Relaxed surfaces of Ti5Sb3 (P63/mcm)

Miller indices refer to the conventional cell with roughly a = 8.0 Å, c = 5.5 Å. A slab's termination, or an adsorbate's site, needn't be the most stable one. Unless it was free, the lattice is the bulk crystal's, which may come from another functional.

A (10-12) slab (30 Sb and 50 Ti atoms, net moment 17.7 μB), relaxed in r2SCAN+rVV10 with the first 28 atoms held:
80
Lattice="8.0142 0 0 0 14.8959 0 0 0 26.7076" pbc="T T F"
Ti 4.007 6.077 11.255
Ti 0 13.525 11.255
Ti 1.024 1.777 11.48
Ti 2.983 9.225 11.48
Sb 6.474 0.945 11.804
Sb 5.547 8.393 11.804
Sb 1.54 6.897 12.386
Sb 2.467 14.345 12.386
Ti 6.99 6.065 12.71
Ti 5.032 13.513 12.71
Ti 4.007 1.765 12.934
Ti 0 9.213 12.934
Ti 2.049 4.411 13.354
Sb 4.934 4.411 13.354
Ti 1.958 11.859 13.354
Sb 7.088 11.859 13.354
Ti 4.007 7.057 13.773
Ti 0 14.505 13.773
Ti 6.99 2.758 13.998
Ti 5.032 10.206 13.998
Sb 1.54 1.925 14.322
Sb 2.467 9.373 14.322
Sb 5.547 0.43 14.904
Sb 6.474 7.878 14.904
Ti 1.024 7.045 15.228
Ti 2.983 14.493 15.228
Ti 4.007 2.746 15.452
Ti 0 10.194 15.452
Sb 1.48 4.834 7.159
Sb 2.527 12.282 7.159
Sb 4.799 2.361 7.967
Ti 0.043 7.132 7.962
Sb 7.222 9.809 7.967
Ti 3.964 14.58 7.962
Ti 7.288 3.671 8.37
Ti 4.733 11.119 8.37
Ti 1.848 2.586 8.65
Ti 2.159 10.034 8.65
Ti 3.94 4.959 8.744
Ti 0.067 12.407 8.744
Ti 6.902 0.924 9.104
Sb 2.565 7.386 9.112
Ti 5.12 8.372 9.104
Sb 1.442 14.834 9.112
Sb 6.408 5.923 9.759
Sb 5.614 13.371 9.759
Ti 1.061 5.119 10.143
Ti 2.946 12.567 10.143
Ti 3.976 0.774 10.388
Ti 0.031 8.222 10.388
Ti 5.944 3.38 10.753
Ti 6.077 10.828 10.753
Sb 3.106 3.447 10.91
Sb 0.902 10.895 10.91
Sb 3.106 5.376 15.798
Sb 0.902 12.824 15.798
Ti 5.944 5.443 15.954
Ti 6.077 12.891 15.954
Ti 0.031 0.601 16.32
Ti 3.976 8.049 16.32
Ti 1.061 3.703 16.565
Ti 2.946 11.151 16.565
Sb 6.408 2.899 16.949
Sb 5.614 10.347 16.949
Ti 5.12 0.45 17.604
Sb 2.565 1.437 17.596
Ti 6.902 7.898 17.604
Sb 1.442 8.885 17.596
Ti 3.94 3.863 17.964
Ti 0.067 11.311 17.964
Ti 1.848 6.237 18.058
Ti 2.159 13.685 18.058
Ti 7.288 5.151 18.338
Ti 4.733 12.599 18.338
Ti 0.043 1.69 18.745
Sb 4.799 6.462 18.74
Ti 3.964 9.138 18.745
Sb 7.222 13.91 18.74
Sb 1.48 3.988 19.548
Sb 2.527 11.436 19.548

A (11-20) slab (18 Sb and 30 Ti atoms, net moment 10.4 μB), relaxed in r2SCAN+rVV10:
48
Lattice="5.4041 0 0 0 13.8811 0 0 0 26.8122" pbc="T T F"
Sb 4.053 2.641 7.815
Sb 4.053 11.24 7.815
Sb 4.053 6.941 8.369
Ti 1.351 1.604 8.623
Ti 1.351 12.277 8.623
Ti 4.053 0 8.707
Ti 2.74 4.56 9.428
Ti 5.366 4.56 9.428
Ti 2.74 9.321 9.428
Ti 5.366 9.321 9.428
Sb 1.351 6.941 9.891
Ti 4.053 1.911 10.591
Ti 4.053 11.971 10.591
Sb 1.351 2.781 11.032
Sb 1.351 11.1 11.032
Ti 1.351 0 11.125
Ti 4.053 6.941 11.257
Sb 4.053 4.38 11.96
Sb 4.053 9.501 11.96
Ti 1.351 5.524 12.309
Ti 1.351 8.357 12.309
Sb 4.053 0 12.553
Ti 0 2.324 13.406
Ti 2.702 2.324 13.406
Ti 0 11.557 13.406
Ti 2.702 11.557 13.406
Sb 1.351 0 14.26
Ti 4.053 5.524 14.504
Ti 4.053 8.357 14.504
Sb 1.351 4.38 14.852
Sb 1.351 9.501 14.852
Ti 1.351 6.941 15.555
Ti 4.053 0 15.687
Sb 4.053 2.781 15.78
Sb 4.053 11.1 15.78
Ti 1.351 1.911 16.221
Ti 1.351 11.971 16.221
Sb 4.053 6.941 16.921
Ti 0.038 4.56 17.384
Ti 2.664 4.56 17.384
Ti 0.038 9.321 17.384
Ti 2.664 9.321 17.384
Ti 1.351 0 18.106
Ti 4.053 1.604 18.189
Ti 4.053 12.277 18.189
Sb 1.351 6.941 18.444
Sb 1.351 2.641 18.997
Sb 1.351 11.24 18.997

A (10-10) slab (12 Sb and 20 Ti atoms, net moment 9.9 μB), relaxed in r2SCAN+rVV10:
32
Lattice="5.4041 0 0 0 8.0142 0 0 0 26.9759" pbc="T T F"
Sb 1.351 2.384 7.165
Sb 4.053 5.63 7.165
Ti 0 0 7.838
Ti 2.702 0 7.838
Ti 4.053 3.042 8.289
Ti 1.351 4.972 8.289
Ti 1.351 1.974 9.976
Ti 4.053 6.04 9.976
Sb 4.053 0.944 10.053
Sb 1.351 7.071 10.053
Ti 4.053 3.003 11.802
Ti 1.351 5.012 11.802
Ti 0 0 12.358
Ti 2.702 0 12.358
Sb 1.351 2.454 12.671
Sb 4.053 5.561 12.671
Sb 4.053 1.554 14.305
Sb 1.351 6.461 14.305
Ti 0 4.007 14.618
Ti 2.702 4.007 14.618
Ti 1.351 1.005 15.174
Ti 4.053 7.01 15.174
Sb 1.351 3.064 16.923
Sb 4.053 4.951 16.923
Ti 4.053 2.033 17
Ti 1.351 5.982 17
Ti 1.351 0.965 18.686
Ti 4.053 7.049 18.686
Ti 0 4.007 19.138
Ti 2.702 4.007 19.138
Sb 4.053 1.623 19.811
Sb 1.351 6.391 19.811

A (11-22) slab (30 Sb and 50 Ti atoms, net moment 19.3 μB), relaxed in r2SCAN+rVV10:
80
Lattice="9.6661 0 0 0 13.8811 0 0 0 24.8654" pbc="T T F"
Sb 6.153 0 7.185
Sb 5.664 4.222 7.468
Sb 5.664 9.659 7.468
Ti 1.782 1.574 7.74
Ti 1.782 12.307 7.74
Ti 7.7 2.32 7.934
Sb 0.182 4.177 7.852
Sb 0.182 9.704 7.852
Ti 7.7 11.561 7.934
Ti 2.977 4.444 8.032
Ti 2.977 9.437 8.032
Ti 5.652 6.941 8.199
Sb 9.274 0 8.301
Ti 4.565 1.716 8.637
Ti 4.565 12.165 8.637
Ti 0.212 6.941 8.713
Sb 3.013 6.941 9.232
Ti 7.716 5.147 9.478
Ti 7.716 8.734 9.478
Ti 2.056 0 10.093
Ti 6.984 0 10.067
Ti 9.361 2.289 10.099
Sb 2.521 2.714 10.096
Sb 2.521 11.167 10.096
Ti 9.361 11.592 10.099
Ti 4.541 4.696 10.179
Ti 4.541 9.185 10.179
Sb 6.551 2.68 10.425
Sb 6.551 11.201 10.425
Ti 1.332 5.238 10.678
Ti 1.332 8.644 10.678
Sb 6.146 6.941 10.878
Sb 9.345 0 11.766
Ti 4.469 1.792 11.954
Ti 4.469 12.09 11.954
Sb 8.844 4.296 12.091
Sb 8.844 9.585 12.091
Ti 3.547 6.941 12.225
Ti 1.21 2.314 12.433
Ti 6.043 4.588 12.433
Ti 6.043 9.293 12.433
Ti 1.21 11.567 12.433
Ti 8.538 6.941 12.64
Sb 3.241 4.296 12.775
Sb 3.241 9.585 12.775
Ti 7.616 1.792 12.911
Ti 7.616 12.09 12.911
Sb 2.741 0 13.099
Sb 5.94 6.941 13.987
Ti 1.087 5.238 14.187
Ti 1.087 8.644 14.187
Sb 5.534 2.68 14.44
Sb 5.534 11.201 14.44
Ti 7.545 4.696 14.686
Ti 7.545 9.185 14.686
Ti 0.363 0 14.772
Ti 5.102 0 14.799
Ti 2.724 2.289 14.767
Sb 9.564 2.714 14.769
Sb 9.564 11.167 14.769
Ti 2.724 11.592 14.767
Ti 4.369 5.147 15.388
Ti 4.369 8.734 15.388
Sb 9.072 6.941 15.633
Ti 7.521 1.716 16.228
Ti 2.207 6.941 16.152
Ti 7.521 12.165 16.228
Sb 2.812 0 16.565
Ti 6.433 6.941 16.667
Ti 9.109 4.444 16.833
Ti 9.109 9.437 16.833
Ti 4.386 2.32 16.931
Ti 4.386 11.561 16.931
Sb 2.238 4.177 17.014
Sb 2.238 9.704 17.014
Ti 0.637 1.574 17.125
Ti 0.637 12.307 17.125
Sb 6.421 4.222 17.397
Sb 6.421 9.659 17.397
Sb 5.933 0 17.681

A (10-11) slab (18 Sb and 30 Ti atoms, net moment 6.3 μB), relaxed in r2SCAN+rVV10:
48
Lattice="8.0142 0 0 4.0071 8.7964 0 0 0 28.6379" pbc="T T F"
Sb 3.268 5.012 8.347
Sb 2.144 0.168 8.412
Ti 3.769 7.645 8.923
Ti 8.83 6.717 9.071
Sb 5.755 0.626 9.317
Ti 3.62 2.435 9.29
Ti 6.07 6.013 9.256
Ti 9.251 4.301 10.205
Sb 6.602 3.539 10.308
Ti 8.28 1.219 10.631
Ti 7.497 8.561 10.963
Ti 4.095 4.713 11.233
Sb 4.948 7.377 11.34
Ti 10.048 7.459 11.318
Sb 2.573 2.348 11.777
Ti 7.242 5.992 12.043
Ti 5.196 1.704 12.086
Ti 8.026 2.957 12.78
Sb 9.755 5.184 12.803
Sb 7.186 0.328 13.278
Ti 2.009 0.266 13.395
Sb 5.578 4.14 13.583
Ti 4.006 6.451 13.723
Ti 8.829 7.843 13.894
Ti 3.192 3.281 14.743
Ti 8.015 4.673 14.915
Sb 6.443 6.984 15.055
Ti 6.005 2.062 15.243
Sb 8.843 2 15.359
Sb 10.28 5.941 15.835
Ti 3.995 8.167 15.858
Ti 2.819 0.624 16.552
Ti 4.779 5.132 16.595
Sb 9.448 8.776 16.861
Ti 1.973 3.665 17.32
Sb 7.073 3.747 17.298
Ti 7.927 6.411 17.405
Ti 4.524 2.564 17.675
Ti 7.748 1.109 18.006
Sb 5.42 7.585 18.33
Ti 10.784 6.823 18.433
Sb 2.259 1.702 19.321
Ti 8.401 8.689 19.348
Ti 5.952 5.111 19.382
Ti 3.191 4.407 19.567
Ti 8.252 3.479 19.715
Sb 5.87 2.16 20.226
Sb 8.753 6.112 20.291

A (11-21) slab (24 Sb and 40 Ti atoms, net moment 3.3 μB), relaxed in r2SCAN+rVV10:
64
Lattice="9.6661 0 0 -0.301 9.6614 0 0 0 27.6117" pbc="T T F"
Ti 9.276 6.199 7.569
Ti 3.097 5.592 7.75
Ti 4.903 3.882 8.219
Sb 7.719 4.094 8.385
Sb 3.912 8.034 8.465
Sb 7.909 8.299 8.6
Sb 0.991 1.041 8.882
Ti 7.792 1.37 9.038
Ti 1.095 7.841 8.996
Ti 5.954 6.236 9.164
Sb 4.988 1.363 9.289
Sb 1.156 4.952 9.415
Ti 2.898 2.972 9.995
Ti 8.452 6.222 10.512
Ti 5.904 8.695 10.538
Ti 9.314 2.938 10.596
Ti 3.614 6.11 10.564
Ti 2.658 9.457 10.574
Ti 6.091 3.821 10.724
Ti 9.032 9.32 11.164
Sb 7.295 1.411 11.745
Sb 1.196 7.337 11.719
Ti 4.489 1.325 12.161
Sb 1.636 1.696 12.183
Ti 1.172 4.524 12.193
Sb 3.911 4.044 12.392
Ti 5.955 6.163 12.453
Sb 8.101 4.505 12.636
Sb 4.218 8.228 12.629
Ti 9.188 2.129 13.784
Ti 6.064 2.889 13.801
Ti 2.699 6.151 13.81
Ti 9.241 6.912 13.828
Ti 1.841 9.265 13.78
Ti 6.621 9.437 13.832
Sb 4.546 0.812 14.983
Sb 0.662 4.535 14.975
Ti 2.809 2.878 15.159
Sb 4.852 4.996 15.219
Ti 7.591 4.516 15.419
Sb 7.127 7.344 15.428
Ti 4.274 7.716 15.451
Sb 7.567 1.703 15.893
Sb 1.468 7.629 15.867
Ti 9.096 9.382 16.448
Ti 2.672 5.219 16.887
Ti 5.149 2.931 17.047
Ti 9.115 6.102 17.016
Ti 5.805 9.244 17.037
Ti 2.859 0.345 17.073
Ti 0.311 2.819 17.099
Ti 5.866 6.068 17.617
Sb 7.607 4.088 18.197
Sb 3.776 7.677 18.323
Ti 2.809 2.805 18.448
Ti 7.669 1.199 18.616
Ti 0.971 7.671 18.574
Sb 7.772 8 18.73
Sb 0.854 0.742 19.012
Sb 4.852 1.007 19.147
Sb 1.044 4.947 19.226
Ti 3.86 5.159 19.393
Ti 5.666 3.449 19.862
Ti 9.154 2.842 20.043

A (21-31) slab (30 Sb and 50 Ti atoms, net moment 25.8 μB), relaxed in r2SCAN+rVV10 with the first 24 atoms held:
80
Lattice="9.6661 0 0 2.7204 13.1775 0 0 0 25.8655" pbc="T T F"
Ti 10.876 8.836 10.966
Ti 3.115 1.435 11.19
Ti 6.344 0.686 11.359
Sb 7.841 5.201 11.436
Sb 10.889 6.225 12.07
Ti 2.72 10.74 12.146
Ti 5.949 9.991 12.316
Ti 7.854 2.59 12.539
Sb 0.989 2.184 12.704
Ti 3.589 7.639 12.946
Ti 8.497 7.596 12.919
Ti 9.158 10.922 12.893
Sb 7.032 12.611 12.889
Sb 5.054 2.624 12.977
Ti 2.927 4.313 12.973
Sb 11.096 13.052 13.161
Ti 4.231 12.645 13.326
Ti 6.137 5.244 13.549
Ti 9.365 4.495 13.719
Sb 10.863 9.01 13.796
Sb 4.244 10.034 14.43
Ti 3.021 1.372 14.506
Ti 6.25 0.623 14.676
Ti 10.876 6.399 14.899
Sb 7.557 11.73 7.221
Ti 6.256 2.966 7.606
Sb 7.389 7.765 7.739
Sb 10.522 4.835 8.027
Ti 4.54 8.019 7.96
Sb 1.753 8.315 8.084
Sb 4.876 5.263 8.176
Ti 5.15 12.85 8.244
Ti 7.146 0.074 8.33
Ti 0.608 1.951 8.374
Ti 9.243 9.924 8.411
Ti 7.753 5.061 8.622
Ti 2.986 10.866 8.912
Sb 4.698 1.272 8.974
Ti 6.035 10.034 8.972
Ti 2.946 3.385 9.189
Sb 7.881 2.422 9.716
Ti 9.39 6.925 9.7
Ti 2.815 6.206 9.831
Ti 7.582 11.888 10.171
Ti 6.084 6.974 10.286
Sb 10.388 11.548 10.362
Ti 9.641 0.475 10.588
Ti 5.472 3.823 10.553
Ti 10.192 3.848 10.638
Sb 4.036 8.767 10.554
Sb 4.816 11.945 10.704
Sb 8.023 9.161 10.793
Sb 4.062 6.074 15.073
Sb 7.269 3.29 15.162
Ti 11.56 11.387 15.227
Ti 9.391 1.582 15.278
Sb 8.05 6.469 15.312
Ti 6.614 11.412 15.312
Sb 1.698 3.687 15.504
Ti 6.001 8.261 15.579
Ti 4.504 3.348 15.694
Ti 9.271 9.029 16.034
Sb 4.204 12.814 16.15
Ti 2.695 8.31 16.165
Ti 9.14 11.85 16.676
Sb 4.667 0.785 16.892
Ti 6.051 5.201 16.893
Ti 9.099 4.369 16.954
Ti 4.333 10.175 17.244
Ti 8.757 0.106 17.491
Ti 2.219 1.983 17.535
Ti 2.842 5.312 17.455
Ti 6.935 2.385 17.621
Sb 7.21 9.972 17.69
Sb 10.333 6.92 17.781
Sb 11.229 10.4 17.839
Ti 7.546 7.216 17.906
Sb 4.696 7.471 18.126
Ti 5.829 12.269 18.26
Sb 4.529 3.505 18.645

A (20-21) slab (24 Sb and 40 Ti atoms, net moment 13.4 μB), relaxed in r2SCAN+rVV10 with the first 20 atoms held:
64
Lattice="8.0142 0 0 4.0071 12.8449 0 0 0 26.2708" pbc="T T F"
Ti 8.014 4.321 11.189
Sb 2.467 5.649 11.621
Sb 9.554 8.79 11.73
Ti 4.007 10.118 12.162
Sb 0.927 1.934 12.405
Ti 6.056 1.934 12.405
Ti 5.032 5.166 12.372
Ti 9.039 11.546 12.438
Ti 8.014 6.594 12.649
Sb 5.547 7.923 13.081
Sb 6.474 11.064 13.19
Ti 4.007 12.392 13.622
Ti 2.983 7.44 13.832
Ti 2.983 0.975 13.899
Ti 1.958 4.208 13.865
Sb 7.088 4.208 13.865
Ti 8.014 8.868 14.109
Sb 10.481 10.196 14.541
Sb 5.547 0.492 14.65
Ti 8.014 1.821 15.082
Sb 6.357 1.85 7.322
Sb 2.853 7.919 7.883
Ti 3.968 3.148 7.969
Ti 5.578 7.607 8.094
Ti 6.708 4.698 8.183
Ti 11.775 12.591 8.331
Sb 2.386 0.868 8.436
Sb 1.414 4.38 8.504
Ti 7.622 11.134 9.073
Ti 3.965 5.578 9.208
Sb 4.967 10.201 9.282
Ti 4.951 0.666 9.625
Ti 9.01 7.032 9.616
Ti 10.159 10.255 9.555
Ti 8.011 2.052 9.699
Sb 5.469 3.378 10.255
Sb 6.444 6.5 10.326
Ti 2.819 2.832 10.648
Ti 3.989 7.85 10.652
Ti 6.966 9.28 10.987
Sb 11.122 12.526 10.975
Ti 6.023 12.554 10.965
Ti 5.998 6.433 15.306
Sb 8.914 6.461 15.295
Ti 5.056 9.707 15.284
Ti 5.196 3.309 15.623
Ti 8.032 11.136 15.619
Sb 5.577 12.486 15.944
Sb 2.545 2.763 16.016
Ti 8.017 4.089 16.572
Ti 3.063 5.476 16.646
Ti 9.876 8.732 16.715
Ti 11.026 11.954 16.655
Sb 7.055 8.785 16.989
Ti 4.049 0.563 17.063
Ti 4.399 7.852 17.198
Sb 6.601 1.762 17.767
Sb 5.629 5.274 17.834
Ti 8.261 6.396 17.94
Ti 1.306 1.444 18.088
Ti 6.444 11.379 18.177
Ti 4.047 2.993 18.302
Sb 9.168 11.067 18.387
Sb 1.657 4.292 18.949

A (30-31) slab (30 Sb and 50 Ti atoms, net moment 10.8 μB), relaxed in r2SCAN+rVV10 with the first 44 atoms held:
80
Lattice="8.0142 0 0 4.0071 17.6356 0 0 0 29.1755" pbc="T T F"
Sb 5.547 9.497 11.604
Sb 0.927 3.479 11.929
Ti 6.056 3.479 11.929
Sb 9.554 15.096 12.255
Ti 2.983 9.145 12.425
Ti 5.032 0.296 12.497
Ti 8.014 10.599 12.461
Ti 4.007 16.478 12.461
Sb 10.481 11.981 12.667
Ti 1.958 5.963 12.993
Sb 7.088 5.963 12.993
Sb 6.474 17.58 13.318
Ti 8.014 1.326 13.524
Ti 5.032 11.629 13.488
Ti 8.014 13.083 13.524
Ti 2.983 2.78 13.561
Sb 5.547 14.465 13.73
Ti 6.056 8.447 14.056
Sb 8.941 8.447 14.056
Sb 5.547 2.429 14.382
Ti 8.014 3.81 14.588
Ti 5.032 5.264 14.624
Ti 10.997 14.113 14.552
Ti 8.014 15.567 14.588
Sb 10.481 16.949 14.794
Sb 7.088 10.931 15.119
Ti 9.972 10.931 15.119
Sb 2.467 4.913 15.445
Ti 5.032 16.597 15.615
Ti 4.007 0.416 15.651
Ti 8.014 6.294 15.651
Ti 2.983 7.748 15.687
Sb 1.54 1.797 15.857
Ti 6.056 13.415 16.183
Sb 8.941 13.415 16.183
Sb 5.547 7.397 16.508
Ti 6.99 1.445 16.678
Ti 4.007 2.9 16.715
Ti 8.014 8.778 16.715
Ti 5.032 10.232 16.751
Sb 6.474 4.281 16.921
Sb 7.088 15.899 17.246
Ti 9.972 15.899 17.246
Sb 2.467 9.881 17.572
Sb 5.633 0.327 7.68
Sb 2.285 2.361 8.387
Ti 0.166 0.573 8.53
Ti 7.356 17.36 9.116
Ti 7.833 3.195 9.397
Sb 5.527 4.832 9.465
Sb 4.972 15.809 9.615
Ti 4.695 2.031 9.924
Ti 10.152 16.421 9.977
Ti 2.959 4.348 10.39
Ti 8.009 5.621 10.432
Sb 2.312 7.188 10.395
Ti 1.936 1.02 10.907
Sb 7.11 1.075 10.958
Ti 7.972 8.122 11.533
Ti 4.061 13.987 11.514
Ti 6.99 15.588 11.522
Ti 4.651 6.623 11.861
Ti 3.364 12.755 17.315
Ti 8.056 11.255 17.643
Ti 1.024 3.79 17.654
Ti 3.953 5.39 17.661
Sb 4.911 0.667 18.218
Ti 2.071 0.722 18.269
Ti 8.02 13.756 18.744
Sb 5.702 12.189 18.781
Ti 5.055 15.029 18.785
Ti 5.877 2.956 19.198
Ti 11.333 17.347 19.251
Sb 3.042 3.569 19.561
Sb 10.501 14.545 19.711
Ti 8.196 16.182 19.779
Ti 0.658 2.017 20.059
Ti 3.841 1.169 20.646
Sb 5.729 17.017 20.789
Sb 6.389 1.415 21.495

A (0001) slab (12 Sb and 20 Ti atoms, net moment 5 μB), relaxed in r2SCAN+rVV10:
32
Lattice="8.0142 0 0 -4.0071 6.9405 0 0 0 25.5083" pbc="T T F"
Ti 4.007 2.314 7.483
Sb 1.503 2.791 8.422
Sb -2.342 4.243 8.422
Sb 0.838 6.847 8.422
Ti 1.883 0.052 8.997
Ti 7.028 1.604 8.997
Ti 3.111 5.284 8.997
Ti 0 4.627 10.026
Ti 4.007 2.314 10.063
Ti 5.959 0.012 11.235
Ti 1.038 1.774 11.235
Ti 5.024 5.154 11.235
Sb -1.536 2.687 11.46
Sb 2.448 4.267 11.46
Sb -0.913 6.927 11.46
Ti 4.007 2.314 12.747
Ti 0 4.627 12.762
Sb 4.92 0.013 14.048
Sb 1.559 2.673 14.048
Sb 5.543 4.254 14.048
Ti -1.017 1.786 14.273
Ti 2.969 5.166 14.273
Ti -1.952 6.928 14.273
Ti 0 4.627 15.445
Ti 4.007 2.314 15.483
Ti 0.896 1.656 16.512
Ti -3.021 5.336 16.512
Ti 2.125 6.889 16.512
Sb 3.169 0.094 17.087
Sb 6.349 2.697 17.087
Sb 2.504 4.15 17.087
Ti 0 4.627 18.025
